Relaxed crystal structures

Ti(CO3)2 (P21/c), relaxed in r2SCANh:
{"group": "P2_1/c", "cell": {"a": 4.705, "b": 8.012, "c": 6.394, "beta": 120.31}, "sites": [["Ti", "2a", 0, 0, 0], ["C", "4e", 0.3671, 0.1917, 0.798], ["O", "4e", 0.2068, 0.0728, 0.8238], ["O", "4e", 0.2369, 0.1631, 0.243], ["O", "4e", 0.3518, 0.6691, 0.6766]]}

HfTi7(CO3)16 (P-1), relaxed in r2SCANh:
{"group": "P-1", "cell": {"a": 9.711, "b": 9.89, "c": 9.913, "alpha": 109.02, "beta": 101.3, "gamma": 101.45}, "sites": [["Hf", "1a", 0, 0, 0], ["Ti", "1g", 0, 0.5, 0.5], ["Ti", "2i", 0.2506, 0.1265, 0.6269], ["Ti", "2i", 0.2536, 0.6252, 0.125], ["Ti", "2i", 0.4974, 0.7489, 0.7481], ["C", "2i", 0.0342, 0.5108, 0.821], ["C", "2i", 0.0357, 0.0059, 0.3271], ["C", "2i", 0.2138, 0.8048, 0.6183], ["C", "2i", 0.2231, 0.3115, 0.1205], ["C", "2i", 0.2835, 0.4446, 0.6315], ["C", "2i", 0.2944, 0.9447, 0.1373], ["C", "2i", 0.4625, 0.2421, 0.9321], ["C", "2i", 0.4651, 0.7401, 0.429], ["O", "2i", 0.0015, 0.5347, 0.7009], ["O", "2i", 0.0031, 0.9647, 0.7881], ["O", "2i", 0.0556, 0.0884, 0.648], ["O", "2i", 0.0632, 0.5766, 0.1526], ["O", "2i", 0.0875, 0.7163, 0.5503], ["O", "2i", 0.0937, 0.2279, 0.0569], ["O", "2i", 0.1614, 0.5729, 0.9092], ["O", "2i", 0.1647, 0.0685, 0.4117], ["O", "2i", 0.1907, 0.4699, 0.5391], ["O", "2i", 0.2025, 0.9684, 0.0434], ["O", "2i", 0.2473, 0.3262, 0.6577], ["O", "2i", 0.2507, 0.9267, 0.5985], ["O", "2i", 0.2562, 0.8261, 0.1636], ["O", "2i", 0.2662, 0.4273, 0.0927], ["O", "2i", 0.3062, 0.776, 0.7082], ["O", "2i", 0.3115, 0.2813, 0.2126], ["O", "2i", 0.3352, 0.179, 0.8443], ["O", "2i", 0.3382, 0.6746, 0.3413], ["O", "2i", 0.4105, 0.5331, 0.6966], ["O", "2i", 0.4203, 0.0337, 0.2045], ["O", "2i", 0.4413, 0.1693, 0.5983], ["O", "2i", 0.4432, 0.6667, 0.0933], ["O", "2i", 0.4985, 0.2155, 0.0502], ["O", "2i", 0.499, 0.2834, 0.4513]]}

Ti8SiO3(CO3)15 (P1), relaxed in r2SCANh:
{"group": "P1", "cell": {"a": 9.712, "b": 9.859, "c": 9.938, "alpha": 71.6, "beta": 77.59, "gamma": 100.48}, "sites": [["Ti", "1a", 0, 0, 0], ["Ti", "1a", 0.2374, 0.6329, 0.8611], ["Ti", "1a", -0.0015, 0.4812, 0.5138], ["Ti", "1a", 0.229, 0.1029, 0.3825], ["Ti", "1a", 0.4995, 0.2485, 0.7542], ["Ti", "1a", 0.7452, 0.8697, 0.6317], ["Ti", "1a", 0.5003, 0.767, 0.2528], ["Ti", "1a", 0.7545, 0.3788, 0.1298], ["Si", "1a", 0.2381, 0.5541, 0.2164], ["C", "1a", 0.2792, 0.6377, 0.5512], ["C", "1a", 0.0314, 0.3258, 0.9722], ["C", "1a", 0.4602, 0.9301, 0.7649], ["C", "1a", 0.2174, 0.1205, 0.6934], ["C", "1a", 0.2781, 0.1383, 0.0569], ["C", "1a", 0.0289, 0.806, 0.5013], ["C", "1a", 0.4789, 0.4686, 0.2391], ["C", "1a", 0.7174, 0.8659, 0.9463], ["C", "1a", 0.7911, 0.897, 0.3053], ["C", "1a", 0.5311, 0.5731, 0.7266], ["C", "1a", 0.9606, 0.1705, 0.5332], ["C", "1a", 0.7158, 0.3579, 0.4552], ["C", "1a", 0.776, 0.3792, 0.8181], ["C", "1a", 0.5291, 0.0822, 0.2455], ["C", "1a", 0.959, 0.6842, 0.0071], ["O", "1a", 0.3273, 0.7042, 0.2234], ["O", "1a", 0.1965, 0.5334, 0.5321], ["O", "1a", 0.4295, 0.6037, 0.8047], ["O", "1a", 0.0458, 0.6661, 0.9027], ["O", "1a", -0.0026, 0.7976, 0.041], ["O", "1a", 0.5039, 0.4511, 0.7045], ["O", "1a", 0.2323, 0.6787, 0.6573], ["O", "1a", 0.2354, 0.5776, 0.051], ["O", "1a", 0.1501, 0.419, 0.8923], ["O", "1a", 0.3318, 0.8467, 0.8192], ["O", "1a", 0.075, 0.4948, 0.3237], ["O", "1a", 0.4094, 0.7017, 0.4665], ["O", "1a", 0.3095, 0.2083, 0.7222], ["O", "1a", 0.1901, 0.0451, 0.0296], ["O", "1a", 0.433, 0.1114, 0.3341], ["O", "1a", 0.0529, 0.1574, 0.4261], ["O", "1a", -0.0028, 0.2744, 0.5793], ["O", "1a", 0.4913, 0.9653, 0.2172], ["O", "1a", 0.237, 0.1579, 0.1805], ["O", "1a", 0.2508, 0.1124, 0.5638], ["O", "1a", 0.1567, 0.901, 0.4301], ["O", "1a", 0.3341, 0.4279, 0.261], ["O", "1a", 0.0957, 0.0428, 0.7852], ["O", "1a", 0.4027, 0.2108, 0.9687], ["O", "1a", 0.8141, 0.9593, 0.9655], ["O", "1a", 0.6944, 0.8127, 0.2798], ["O", "1a", 0.9395, 0.8347, 0.5936], ["O", "1a", 0.5586, 0.9047, 0.6743], ["O", "1a", 0.4951, 0.0445, 0.7978], ["O", "1a", 1.0013, 0.6898, 0.4735], ["O", "1a", 0.7613, 0.9174, 0.4289], ["O", "1a", 0.7498, 0.8319, 0.8314], ["O", "1a", 0.6599, 0.6588, 0.6709], ["O", "1a", 0.8347, 0.0826, 0.5909], ["O", "1a", 0.5915, 0.8078, 0.0366], ["O", "1a", 0.9172, 0.9617, 0.2142], ["O", "1a", 0.8044, 0.4404, 0.4931], ["O", "1a", 0.6832, 0.2862, 0.7935], ["O", "1a", 0.9417, 0.3504, 0.0727], ["O", "1a", 0.5525, 0.4032, 0.1755], ["O", "1a", 0.5325, 0.5655, 0.2837], ["O", "1a", 0.9959, 0.2014, 0.9573], ["O", "1a", 0.7361, 0.4061, 0.9366], ["O", "1a", 0.7558, 0.3483, 0.3277], ["O", "1a", 0.6584, 0.1636, 0.1881], ["O", "1a", 0.8343, 0.5934, 0.0782], ["O", "1a", 0.5893, 0.285, 0.5414], ["O", "1a", 0.9027, 0.4422, 0.7311]]}

Ti7Si(CO3)16 (P-1), relaxed in r2SCANh:
{"group": "P-1", "cell": {"a": 9.546, "b": 9.727, "c": 9.757, "alpha": 109.14, "beta": 101.43, "gamma": 101.07}, "sites": [["Si", "1a", 0, 0, 0], ["Ti", "1g", 0, 0.5, 0.5], ["Ti", "2i", 0.246, 0.1244, 0.6242], ["Ti", "2i", 0.2434, 0.6257, 0.1269], ["Ti", "2i", 0.5044, 0.754, 0.7531], ["C", "2i", 0.0377, 0.5104, 0.8193], ["C", "2i", 0.0356, 0.0201, 0.3105], ["C", "2i", 0.2161, 0.8053, 0.6091], ["C", "2i", 0.2013, 0.2923, 0.1044], ["C", "2i", 0.2879, 0.4478, 0.6413], ["C", "2i", 0.27, 0.945, 0.1289], ["C", "2i", 0.4695, 0.2365, 0.9272], ["C", "2i", 0.4659, 0.7389, 0.4302], ["O", "2i", -0.0061, 0.5404, 0.7026], ["O", "2i", -0.0025, 0.9515, 0.809], ["O", "2i", 0.0607, 0.0737, 0.6649], ["O", "2i", 0.0495, 0.5909, 0.1571], ["O", "2i", 0.0859, 0.7183, 0.5471], ["O", "2i", 0.0755, 0.1958, 0.0325], ["O", "2i", 0.166, 0.5809, 0.9079], ["O", "2i", 0.1611, 0.0877, 0.4062], ["O", "2i", 0.195, 0.4746, 0.5468], ["O", "2i", 0.18, 0.9769, 0.0359], ["O", "2i", 0.2462, 0.3295, 0.6701], ["O", "2i", 0.2547, 0.9208, 0.5757], ["O", "2i", 0.2298, 0.8276, 0.1585], ["O", "2i", 0.2286, 0.416, 0.0825], ["O", "2i", 0.3103, 0.7824, 0.7057], ["O", "2i", 0.2998, 0.2718, 0.1983], ["O", "2i", 0.3396, 0.1698, 0.8408], ["O", "2i", 0.3353, 0.6735, 0.3435], ["O", "2i", 0.4182, 0.5332, 0.7053], ["O", "2i", 0.4025, 0.0283, 0.1911], ["O", "2i", 0.4419, 0.1677, 0.5968], ["O", "2i", 0.438, 0.6707, 0.1016], ["O", "2i", 0.5095, 0.2121, 0.0478], ["O", "2i", 0.4938, 0.2881, 0.4503]]}

PbTi7(CO3)16 (P-1), relaxed in r2SCANh:
{"group": "P-1", "cell": {"a": 9.663, "b": 9.845, "c": 9.891, "alpha": 109.15, "beta": 101.38, "gamma": 101.16}, "sites": [["Pb", "1a", 0, 0, 0], ["Ti", "1g", 0, 0.5, 0.5], ["Ti", "2i", 0.2491, 0.1272, 0.6269], ["Ti", "2i", 0.2508, 0.6307, 0.13], ["Ti", "2i", 0.4985, 0.7519, 0.7493], ["C", "2i", 0.0333, 0.0143, 0.3284], ["C", "2i", 0.0365, 0.5161, 0.8221], ["C", "2i", 0.2138, 0.804, 0.6127], ["C", "2i", 0.2221, 0.3108, 0.1137], ["C", "2i", 0.2857, 0.4466, 0.6349], ["C", "2i", 0.2925, 0.9449, 0.1368], ["C", "2i", 0.4643, 0.2352, 0.9298], ["C", "2i", 0.4669, 0.7425, 0.4318], ["O", "2i", 0.0043, 0.5429, 0.7034], ["O", "2i", 0.0123, 0.9433, 0.7769], ["O", "2i", 0.0548, 0.0872, 0.6508], ["O", "2i", 0.0611, 0.5752, 0.1553], ["O", "2i", 0.0883, 0.7139, 0.5424], ["O", "2i", 0.09, 0.233, 0.0406], ["O", "2i", 0.1635, 0.0751, 0.4126], ["O", "2i", 0.1626, 0.5787, 0.9128], ["O", "2i", 0.1921, 0.4696, 0.5405], ["O", "2i", 0.2147, 0.9697, 0.032], ["O", "2i", 0.2424, 0.8311, 0.1673], ["O", "2i", 0.2499, 0.3301, 0.6649], ["O", "2i", 0.2503, 0.9259, 0.5928], ["O", "2i", 0.27, 0.432, 0.0963], ["O", "2i", 0.3041, 0.2714, 0.2025], ["O", "2i", 0.3064, 0.7763, 0.7045], ["O", "2i", 0.3354, 0.1755, 0.8445], ["O", "2i", 0.3379, 0.6802, 0.3463], ["O", "2i", 0.4134, 0.5356, 0.6988], ["O", "2i", 0.4203, 0.0303, 0.2086], ["O", "2i", 0.44, 0.1672, 0.5961], ["O", "2i", 0.4397, 0.6784, 0.0993], ["O", "2i", 0.4948, 0.2846, 0.4504], ["O", "2i", 0.4987, 0.7893, 0.9506]]}

Ti3O(CO3)5 (P1), relaxed in r2SCANh:
{"group": "P1", "cell": {"a": 9.717, "b": 9.697, "c": 9.728, "alpha": 71.23, "beta": 78.81, "gamma": 100.14}, "sites": [["Ti", "1a", 0, 0, 0], ["Ti", "1a", 0.2453, 0.6218, 0.8628], ["Ti", "1a", -0.0163, 0.4966, 0.5147], ["Ti", "1a", 0.237, 0.1322, 0.374], ["Ti", "1a", 0.5032, 0.2464, 0.7481], ["Ti", "1a", 0.7455, 0.8776, 0.6175], ["Ti", "1a", 0.5021, 0.7916, 0.2387], ["Ti", "1a", 0.755, 0.3961, 0.1257], ["Ti", "1a", 0.2386, 0.5832, 0.2406], ["C", "1a", 0.297, 0.6012, 0.5368], ["C", "1a", 0.0317, 0.3185, 1.0207], ["C", "1a", 0.453, 0.9307, 0.7156], ["C", "1a", 0.2087, 0.1645, 0.6895], ["C", "1a", 0.2891, 0.1092, 0.0545], ["C", "1a", 0.0404, 0.8233, 0.5292], ["C", "1a", 0.4484, 0.4522, 0.2122], ["C", "1a", 0.7097, 0.9155, 0.9328], ["C", "1a", 0.7933, 0.8422, 0.3024], ["C", "1a", 0.5452, 0.5692, 0.7622], ["C", "1a", 0.947, 0.1845, 0.4847], ["C", "1a", 0.7073, 0.4142, 0.4447], ["C", "1a", 0.7787, 0.338, 0.8265], ["C", "1a", 0.5461, 0.0952, 0.2905], ["C", "1a", 0.9612, 0.6927, -0.0474], ["O", "1a", 0.3185, 0.7727, 0.2237], ["O", "1a", 0.2124, 0.5243, 0.4832], ["O", "1a", 0.4423, 0.6004, 0.8383], ["O", "1a", 0.0531, 0.6544, 0.8697], ["O", "1a", -0.0005, 0.8132, -0.0234], ["O", "1a", 0.5212, 0.445, 0.7409], ["O", "1a", 0.2482, 0.6022, 0.6652], ["O", "1a", 0.2419, 0.6139, 0.0479], ["O", "1a", 0.1571, 0.3968, 0.9442], ["O", "1a", 0.3262, 0.8459, 0.77], ["O", "1a", 0.0459, 0.5471, 0.3146], ["O", "1a", 0.426, 0.6726, 0.4585], ["O", "1a", 0.3093, 0.2411, 0.7215], ["O", "1a", 0.1946, 0.0279, 0.0196], ["O", "1a", 0.436, 0.1212, 0.3615], ["O", "1a", 0.049, 0.1672, 0.3897], ["O", "1a", -0.0275, 0.2877, 0.5359], ["O", "1a", 0.531, 0.975, 0.2608], ["O", "1a", 0.2532, 0.1286, 0.1796], ["O", "1a", 0.2342, 0.1533, 0.5598], ["O", "1a", 0.1654, 0.9146, 0.4609], ["O", "1a", 0.3135, 0.374, 0.2673], ["O", "1a", 0.0839, 0.1024, 0.7794], ["O", "1a", 0.4166, 0.1694, 0.9708], ["O", "1a", 0.8104, 0.988, 0.9694], ["O", "1a", 0.6971, 0.7689, 0.2634], ["O", "1a", 0.9435, 0.8607, 0.6071], ["O", "1a", 0.5516, 0.9001, 0.6306], ["O", "1a", 0.4847, 0.0515, 0.7423], ["O", "1a", 1.015, 0.6938, 0.5208], ["O", "1a", 0.7606, 0.8603, 0.4285], ["O", "1a", 0.7379, 0.8935, 0.8098], ["O", "1a", 0.672, 0.6566, 0.7103], ["O", "1a", 0.8206, 0.0983, 0.5247], ["O", "1a", 0.5814, 0.868, 0.0179], ["O", "1a", 0.9232, 0.8985, 0.2201], ["O", "1a", 0.7884, 0.4829, 0.5049], ["O", "1a", 0.6905, 0.2535, 0.7852], ["O", "1a", 0.9448, 0.3709, 0.098], ["O", "1a", 0.5473, 0.4077, 0.1524], ["O", "1a", 0.4661, 0.5843, 0.2174], ["O", "1a", 0.9861, 0.185, 1.0279], ["O", "1a", 0.733, 0.3483, 0.9544], ["O", "1a", 0.7538, 0.4366, 0.3056], ["O", "1a", 0.6715, 0.1817, 0.2509], ["O", "1a", 0.8306, 0.6122, 0.0106], ["O", "1a", 0.5839, 0.3287, 0.522], ["O", "1a", 0.9052, 0.4072, 0.7453]]}

PbTi8O3(CO3)15 (P1), relaxed in r2SCANh:
{"group": "P1", "cell": {"a": 10.11, "b": 9.899, "c": 9.899, "alpha": 70.44, "beta": 77.72, "gamma": 101.76}, "sites": [["Ti", "1a", 0, 0, 0], ["Ti", "1a", 0.2436, 0.6282, 0.8428], ["Ti", "1a", -0.0307, 0.5017, 0.5083], ["Ti", "1a", 0.2405, 0.1308, 0.3705], ["Ti", "1a", 0.4966, 0.2473, 0.7534], ["Ti", "1a", 0.7488, 0.8832, 0.6206], ["Ti", "1a", 0.5011, 0.7847, 0.2281], ["Ti", "1a", 0.7609, 0.3851, 0.1274], ["Pb", "1a", 0.223, 0.5354, 0.2403], ["C", "1a", 0.2677, 0.6467, 0.5216], ["C", "1a", 0.0202, 0.3241, 0.9686], ["C", "1a", 0.4632, 0.9315, 0.7583], ["C", "1a", 0.2204, 0.1289, 0.6887], ["C", "1a", 0.2727, 0.1524, 0.0507], ["C", "1a", 0.0264, 0.8299, 0.4897], ["C", "1a", 0.4831, 0.4578, 0.2461], ["C", "1a", 0.7295, 0.8714, 0.9341], ["C", "1a", 0.7841, 0.8943, 0.3009], ["C", "1a", 0.5347, 0.5809, 0.7038], ["C", "1a", 0.9667, 0.194, 0.5153], ["C", "1a", 0.7079, 0.3639, 0.4537], ["C", "1a", 0.763, 0.3737, 0.8215], ["C", "1a", 0.5303, 0.0911, 0.2392], ["C", "1a", 0.9745, 0.6894, -0.0045], ["O", "1a", 0.3437, 0.7494, 0.1798], ["O", "1a", 0.1877, 0.5539, 0.483], ["O", "1a", 0.4244, 0.6126, 0.7509], ["O", "1a", 0.0637, 0.6666, 0.9013], ["O", "1a", 0.011, 0.8036, 0.0282], ["O", "1a", 0.5205, 0.4545, 0.6905], ["O", "1a", 0.2143, 0.6697, 0.6356], ["O", "1a", 0.262, 0.556, 0.0213], ["O", "1a", 0.1361, 0.415, 0.8803], ["O", "1a", 0.34, 0.8452, 0.7958], ["O", "1a", 0.0184, 0.5199, 0.3117], ["O", "1a", 0.3973, 0.7107, 0.4441], ["O", "1a", 0.3155, 0.2138, 0.7144], ["O", "1a", 0.1823, 0.061, 0.0264], ["O", "1a", 0.4265, 0.1146, 0.3187], ["O", "1a", 0.0696, 0.1919, 0.4129], ["O", "1a", -0.0125, 0.2978, 0.564], ["O", "1a", 0.5029, 0.9848, 0.1949], ["O", "1a", 0.2355, 0.1812, 0.1681], ["O", "1a", 0.2517, 0.1142, 0.5615], ["O", "1a", 0.1508, 0.9244, 0.419], ["O", "1a", 0.3455, 0.3796, 0.2897], ["O", "1a", 0.0977, 0.0614, 0.7787], ["O", "1a", 0.398, 0.2152, 0.9631], ["O", "1a", 0.8244, 0.9546, 0.9629], ["O", "1a", 0.6852, 0.8192, 0.2739], ["O", "1a", 0.9374, 0.8565, 0.5794], ["O", "1a", 0.5707, 0.9152, 0.677], ["O", "1a", 0.4834, 0.042, 0.7993], ["O", "1a", 0.9959, 0.7096, 0.4675], ["O", "1a", 0.7568, 0.9236, 0.4197], ["O", "1a", 0.7653, 0.8411, 0.8186], ["O", "1a", 0.6587, 0.668, 0.6688], ["O", "1a", 0.8462, 0.0988, 0.5642], ["O", "1a", 0.6028, 0.8214, 0.0159], ["O", "1a", 0.9121, 0.9428, 0.2169], ["O", "1a", 0.7816, 0.4533, 0.4974], ["O", "1a", 0.6736, 0.2774, 0.7998], ["O", "1a", 0.9383, 0.3557, 0.067], ["O", "1a", 0.57, 0.4115, 0.1788], ["O", "1a", 0.5136, 0.5726, 0.2733], ["O", "1a", 0.9771, 0.1952, 0.9662], ["O", "1a", 0.7278, 0.3978, 0.9412], ["O", "1a", 0.7606, 0.3599, 0.3266], ["O", "1a", 0.6567, 0.168, 0.2065], ["O", "1a", 0.848, 0.6021, 0.0585], ["O", "1a", 0.5852, 0.2814, 0.5366], ["O", "1a", 0.885, 0.4444, 0.7284]]}

ZrTi7(CO3)16 (P-1), relaxed in r2SCANh:
{"group": "P-1", "cell": {"a": 9.71, "b": 9.896, "c": 9.92, "alpha": 109.09, "beta": 101.23, "gamma": 101.41}, "sites": [["Zr", "1a", 0, 0, 0], ["Ti", "1g", 0, 0.5, 0.5], ["Ti", "2i", 0.2509, 0.1267, 0.6273], ["Ti", "2i", 0.2541, 0.625, 0.1247], ["Ti", "2i", 0.4972, 0.7486, 0.7476], ["C", "2i", 0.0342, 0.51, 0.8209], ["C", "2i", 0.0364, 0.0036, 0.3278], ["C", "2i", 0.2134, 0.8049, 0.6199], ["C", "2i", 0.2239, 0.3128, 0.1225], ["C", "2i", 0.2836, 0.4443, 0.6299], ["C", "2i", 0.2957, 0.9445, 0.1367], ["C", "2i", 0.4619, 0.2432, 0.9327], ["C", "2i", 0.4649, 0.7412, 0.4289], ["O", "2i", 0.0021, 0.5333, 0.7007], ["O", "2i", 0.0023, 0.967, 0.7873], ["O", "2i", 0.055, 0.0904, 0.6473], ["O", "2i", 0.0637, 0.5765, 0.1524], ["O", "2i", 0.0872, 0.7164, 0.5517], ["O", "2i", 0.0941, 0.2304, 0.0598], ["O", "2i", 0.1614, 0.5713, 0.909], ["O", "2i", 0.1654, 0.0661, 0.412], ["O", "2i", 0.1908, 0.4697, 0.5378], ["O", "2i", 0.2039, 0.9681, 0.0427], ["O", "2i", 0.2476, 0.326, 0.6559], ["O", "2i", 0.25, 0.9272, 0.601], ["O", "2i", 0.2574, 0.8258, 0.1626], ["O", "2i", 0.2681, 0.4279, 0.0942], ["O", "2i", 0.3059, 0.7756, 0.709], ["O", "2i", 0.3117, 0.2819, 0.2144], ["O", "2i", 0.3347, 0.1805, 0.8449], ["O", "2i", 0.3382, 0.6757, 0.3412], ["O", "2i", 0.4105, 0.5329, 0.695], ["O", "2i", 0.4213, 0.0338, 0.2043], ["O", "2i", 0.4415, 0.1684, 0.5987], ["O", "2i", 0.4436, 0.6657, 0.0926], ["O", "2i", 0.4976, 0.2165, 0.0506], ["O", "2i", 0.4993, 0.282, 0.4515]]}

Ti8GeO3(CO3)15 (P1), relaxed in r2SCANh:
{"group": "P1", "cell": {"a": 9.81, "b": 9.826, "c": 9.941, "alpha": 71.05, "beta": 77.54, "gamma": 100.63}, "sites": [["Ti", "1a", 0, 0, 0], ["Ti", "1a", 0.2389, 0.6306, 0.8558], ["Ti", "1a", -0.0087, 0.4888, 0.5131], ["Ti", "1a", 0.2308, 0.1182, 0.3766], ["Ti", "1a", 0.5002, 0.2471, 0.7549], ["Ti", "1a", 0.7465, 0.8734, 0.6302], ["Ti", "1a", 0.5016, 0.768, 0.2528], ["Ti", "1a", 0.7568, 0.3802, 0.1306], ["Ge", "1a", 0.2357, 0.5461, 0.2214], ["C", "1a", 0.2738, 0.6424, 0.5461], ["C", "1a", 0.0266, 0.3252, 0.9683], ["C", "1a", 0.4613, 0.9287, 0.7673], ["C", "1a", 0.2195, 0.1218, 0.6919], ["C", "1a", 0.2755, 0.1481, 0.0539], ["C", "1a", 0.0287, 0.8164, 0.4952], ["C", "1a", 0.4787, 0.4606, 0.2506], ["C", "1a", 0.7198, 0.8602, 0.9472], ["C", "1a", 0.7899, 0.8986, 0.306], ["C", "1a", 0.5329, 0.5754, 0.7152], ["C", "1a", 0.9604, 0.1772, 0.5339], ["C", "1a", 0.7153, 0.3572, 0.4563], ["C", "1a", 0.7724, 0.3815, 0.8197], ["C", "1a", 0.5284, 0.084, 0.2429], ["C", "1a", 0.9643, 0.6851, 0.0084], ["O", "1a", 0.332, 0.7125, 0.2178], ["O", "1a", 0.1925, 0.541, 0.5219], ["O", "1a", 0.4271, 0.6053, 0.7859], ["O", "1a", 0.0509, 0.6654, 0.9061], ["O", "1a", 0.0044, 0.798, 0.0427], ["O", "1a", 0.5105, 0.4527, 0.6936], ["O", "1a", 0.2243, 0.6812, 0.6528], ["O", "1a", 0.2449, 0.5624, 0.043], ["O", "1a", 0.1448, 0.4172, 0.8853], ["O", "1a", 0.3338, 0.8442, 0.8182], ["O", "1a", 0.0579, 0.4961, 0.3227], ["O", "1a", 0.4053, 0.7051, 0.4656], ["O", "1a", 0.3133, 0.2072, 0.7205], ["O", "1a", 0.187, 0.0545, 0.0283], ["O", "1a", 0.4289, 0.1131, 0.3262], ["O", "1a", 0.0543, 0.168, 0.426], ["O", "1a", -0.0066, 0.2802, 0.5819], ["O", "1a", 0.4947, 0.968, 0.2119], ["O", "1a", 0.2342, 0.1726, 0.1743], ["O", "1a", 0.2517, 0.1152, 0.5616], ["O", "1a", 0.154, 0.9137, 0.4228], ["O", "1a", 0.3339, 0.4059, 0.2805], ["O", "1a", 0.0976, 0.0455, 0.7839], ["O", "1a", 0.4013, 0.2165, 0.9664], ["O", "1a", 0.8171, 0.9524, 0.9661], ["O", "1a", 0.6922, 0.8128, 0.2839], ["O", "1a", 0.9394, 0.8411, 0.5903], ["O", "1a", 0.5612, 0.9074, 0.6762], ["O", "1a", 0.4933, 0.0409, 0.8048], ["O", "1a", 1.0012, 0.6996, 0.4672], ["O", "1a", 0.7617, 0.9242, 0.4266], ["O", "1a", 0.7505, 0.8284, 0.8311], ["O", "1a", 0.6607, 0.6619, 0.6665], ["O", "1a", 0.8359, 0.0865, 0.5903], ["O", "1a", 0.5951, 0.8017, 0.0387], ["O", "1a", 0.9157, 0.9601, 0.2142], ["O", "1a", 0.7985, 0.4442, 0.4944], ["O", "1a", 0.681, 0.2858, 0.7975], ["O", "1a", 0.9412, 0.3515, 0.0703], ["O", "1a", 0.5571, 0.4052, 0.18], ["O", "1a", 0.525, 0.5605, 0.2944], ["O", "1a", 0.9863, 0.2002, 0.9553], ["O", "1a", 0.7343, 0.4077, 0.9385], ["O", "1a", 0.7588, 0.3492, 0.3287], ["O", "1a", 0.6578, 0.1645, 0.1926], ["O", "1a", 0.8381, 0.5965, 0.077], ["O", "1a", 0.591, 0.2783, 0.5429], ["O", "1a", 0.8971, 0.4484, 0.7296]]}

Ti7Sn(CO3)16 (P-1), relaxed in r2SCANh:
{"group": "P-1", "cell": {"a": 9.618, "b": 9.829, "c": 9.863, "alpha": 109.17, "beta": 101.21, "gamma": 101.11}, "sites": [["Ti", "1a", 0, 0, 0], ["Ti", "2i", 0.2489, 0.6264, 0.1262], ["Ti", "2i", 0.2498, 0.1285, 0.6281], ["Ti", "2i", 0.4994, 0.2516, 0.2498], ["Sn", "1g", 0, 0.5, 0.5], ["C", "2i", 0.035, 0.5131, 0.8242], ["C", "2i", 0.0367, 0.0134, 0.3213], ["C", "2i", 0.214, 0.3044, 0.1139], ["C", "2i", 0.2171, 0.8065, 0.6133], ["C", "2i", 0.286, 0.9464, 0.1353], ["C", "2i", 0.2883, 0.4454, 0.6358], ["C", "2i", 0.4642, 0.7372, 0.4297], ["C", "2i", 0.4655, 0.2413, 0.9306], ["O", "2i", 0.0012, 0.0399, 0.2027], ["O", "2i", 0.007, 0.4507, 0.2869], ["O", "2i", 0.0554, 0.585, 0.1527], ["O", "2i", 0.0579, 0.0801, 0.6546], ["O", "2i", 0.0871, 0.2156, 0.0457], ["O", "2i", 0.0868, 0.7226, 0.5422], ["O", "2i", 0.1635, 0.0786, 0.4109], ["O", "2i", 0.1639, 0.5762, 0.9108], ["O", "2i", 0.1931, 0.9708, 0.0411], ["O", "2i", 0.2046, 0.4718, 0.536], ["O", "2i", 0.2431, 0.3294, 0.665], ["O", "2i", 0.2485, 0.829, 0.1639], ["O", "2i", 0.2516, 0.4249, 0.0909], ["O", "2i", 0.2592, 0.9272, 0.5923], ["O", "2i", 0.3042, 0.774, 0.7049], ["O", "2i", 0.3065, 0.2774, 0.2066], ["O", "2i", 0.3355, 0.6751, 0.3436], ["O", "2i", 0.3367, 0.1773, 0.8444], ["O", "2i", 0.4141, 0.0345, 0.2], ["O", "2i", 0.4169, 0.5309, 0.7045], ["O", "2i", 0.4409, 0.1734, 0.5984], ["O", "2i", 0.4415, 0.6673, 0.0968], ["O", "2i", 0.4962, 0.7852, 0.9509], ["O", "2i", 0.4983, 0.288, 0.4511]]}
